Relaxed structures from a DFT study of atomic P adsorbed on Si-terminated CoSi2(111)

They can include metastable forms and reference structures, such as a clean host or a free molecule. Learned potentials proposed many of the starting structures, and made any amorphous part.

A slab (Co36PSi72), relaxed in rev-vdW-DF2 with the first 54 atoms held:
109
Lattice="11.3475 0 0 -5.6737 9.8272 0 0 0 25" pbc="T T F"
Si 0 2.184 6
Si 3.783 2.184 6
Si 7.565 2.184 6
Si -1.891 5.46 6
Si 1.891 5.46 6
Si 5.674 5.46 6
Si -3.782 8.735 6
Si 0 8.735 6
Si 3.783 8.735 6
Co 1.891 1.092 6.772
Co 5.674 1.092 6.772
Co 9.456 1.092 6.772
Co 0 4.368 6.772
Co 3.783 4.368 6.772
Co 7.565 4.368 6.772
Co -1.891 7.643 6.772
Co 1.891 7.643 6.772
Co 5.674 7.643 6.772
Si 0 0 7.544
Si 3.783 0 7.544
Si 7.565 0 7.544
Si -1.891 3.276 7.544
Si 1.891 3.276 7.544
Si 5.674 3.276 7.544
Si -3.783 6.552 7.544
Si 0 6.552 7.544
Si 3.783 6.552 7.544
Si 1.891 1.092 9.088
Si 5.674 1.092 9.088
Si 9.456 1.092 9.088
Si 0 4.368 9.088
Si 3.783 4.368 9.088
Si 7.565 4.368 9.088
Si -1.891 7.643 9.088
Si 1.891 7.643 9.088
Si 5.674 7.643 9.088
Co 0 0 9.861
Co 3.783 0 9.861
Co 7.565 0 9.861
Co -1.891 3.276 9.861
Co 1.891 3.276 9.861
Co 5.674 3.276 9.861
Co -3.783 6.552 9.861
Co 0 6.552 9.861
Co 3.783 6.552 9.861
Si 0 2.184 10.633
Si 3.783 2.184 10.633
Si 7.565 2.184 10.633
Si -1.891 5.46 10.633
Si 1.891 5.46 10.633
Si 5.674 5.46 10.633
Si -3.782 8.735 10.633
Si 0 8.735 10.633
Si 3.783 8.735 10.633
Si -1.866 3.252 12.181
Si 1.93 3.254 12.182
Si 5.706 3.257 12.197
Si -3.769 6.544 12.192
Si 0.033 6.542 12.181
Si 3.839 6.546 12.193
Si -5.641 9.782 12.193
Si -1.859 9.81 12.197
Si 1.928 9.806 12.195
Co 0.029 2.128 12.912
Co -1.889 5.459 12.915
Co 1.954 5.463 12.912
Co 3.809 2.169 12.954
Co 7.596 2.167 12.955
Co 5.705 5.439 12.956
Co -3.748 8.719 12.955
Co 0.031 8.717 12.955
Co 3.812 8.718 12.959
Si 0.029 4.351 13.554
Si 1.915 1.076 13.727
Si 5.698 1.078 13.722
Si 9.482 1.077 13.73
Si 3.809 4.356 13.727
Si 7.592 4.354 13.729
Si -1.866 7.627 13.729
Si 1.917 7.63 13.73
Si 5.701 7.628 13.736
Si 0.029 2.157 15.228
Si -1.873 5.449 15.23
Si 1.928 5.448 15.228
Si 3.822 2.161 15.27
Si 7.582 2.161 15.271
Si 5.702 5.424 15.277
Si -3.738 8.729 15.277
Si 0.029 8.733 15.271
Si 3.796 8.727 15.28
Co 0.027 4.352 15.75
Co 1.912 1.109 16.046
Co 5.701 1.077 16.032
Co 3.778 4.341 16.047
Co 7.625 4.338 16.049
Co -1.836 7.607 16.049
Co 5.704 7.626 16.042
Co 9.488 1.112 16.051
Co 1.889 7.606 16.051
Si 5.696 3.285 16.699
Si -3.753 6.535 16.705
Si 3.8 6.536 16.698
Si -5.651 9.819 16.697
Si -1.888 9.803 16.698
Si 1.931 9.804 16.695
Si -1.789 3.308 16.812
Si 1.843 3.304 16.808
Si 0.024 6.448 16.812
P 0.029 4.353 18.042

A slab (Co36PSi72), relaxed in rev-vdW-DF2 with the first 54 atoms held:
109
Lattice="11.3475 0 0 -5.6737 9.8272 0 0 0 25" pbc="T T F"
Si 0 2.184 6
Si 3.783 2.184 6
Si 7.565 2.184 6
Si -1.891 5.46 6
Si 1.891 5.46 6
Si 5.674 5.46 6
Si -3.782 8.735 6
Si 0 8.735 6
Si 3.783 8.735 6
Co 1.891 1.092 6.772
Co 5.674 1.092 6.772
Co 9.456 1.092 6.772
Co 0 4.368 6.772
Co 3.783 4.368 6.772
Co 7.565 4.368 6.772
Co -1.891 7.643 6.772
Co 1.891 7.643 6.772
Co 5.674 7.643 6.772
Si 0 0 7.544
Si 3.783 0 7.544
Si 7.565 0 7.544
Si -1.891 3.276 7.544
Si 1.891 3.276 7.544
Si 5.674 3.276 7.544
Si -3.783 6.552 7.544
Si 0 6.552 7.544
Si 3.783 6.552 7.544
Si 1.891 1.092 9.088
Si 5.674 1.092 9.088
Si 9.456 1.092 9.088
Si 0 4.368 9.088
Si 3.783 4.368 9.088
Si 7.565 4.368 9.088
Si -1.891 7.643 9.088
Si 1.891 7.643 9.088
Si 5.674 7.643 9.088
Co 0 0 9.861
Co 3.783 0 9.861
Co 7.565 0 9.861
Co -1.891 3.276 9.861
Co 1.891 3.276 9.861
Co 5.674 3.276 9.861
Co -3.783 6.552 9.861
Co 0 6.552 9.861
Co 3.783 6.552 9.861
Si 0 2.184 10.633
Si 3.783 2.184 10.633
Si 7.565 2.184 10.633
Si -1.891 5.46 10.633
Si 1.891 5.46 10.633
Si 5.674 5.46 10.633
Si -3.782 8.735 10.633
Si 0 8.735 10.633
Si 3.783 8.735 10.633
Si 7.587 -0.001 12.19
Si -1.861 3.258 12.178
Si 1.918 3.266 12.186
Si 5.711 3.272 12.191
Si -3.76 6.521 12.191
Si 0.011 6.533 12.19
Si 3.768 6.56 12.198
Si -5.652 9.808 12.186
Si -1.862 9.81 12.183
Co 0.03 2.167 12.926
Co 3.821 2.178 12.927
Co 5.661 5.467 12.92
Co -3.759 8.705 12.927
Co 0.023 8.722 12.937
Co 7.603 2.183 12.955
Co -1.872 5.427 12.955
Co 1.879 5.439 12.967
Co 3.794 8.756 12.967
Si 1.942 1.062 13.656
Si 5.705 1.081 13.703
Si 3.781 4.361 13.717
Si 7.551 4.376 13.7
Si -1.866 7.622 13.704
Si 1.902 7.637 13.715
Si 5.679 7.648 13.717
Si 9.476 1.109 13.764
Si -0.006 4.341 13.764
Si 0.105 2.123 15.168
Si 3.836 2.171 15.229
Si 5.605 5.499 15.223
Si -3.744 8.695 15.229
Si 7.594 2.2 15.262
Si -1.891 5.425 15.263
Si 1.835 5.42 15.289
Si 0.018 8.725 15.255
Si 3.788 8.803 15.289
Co 1.97 1.046 15.951
Co 5.724 1.092 16.011
Co 3.753 4.374 16.029
Co 7.446 4.436 15.992
Co -1.866 7.6 16.011
Co 1.906 7.635 16.014
Co 5.654 7.666 16.029
Co 9.565 1.225 16.15
Co -0.061 4.206 16.151
Si 7.598 0.004 16.683
Si 1.94 3.21 16.672
Si 5.624 3.275 16.673
Si 0.013 6.52 16.683
Si -3.807 6.595 16.673
Si 3.78 6.553 16.709
Si -5.593 9.817 16.672
Si -1.833 9.794 16.679
Si 9.133 3.462 16.86
P -0.533 2.49 17.825
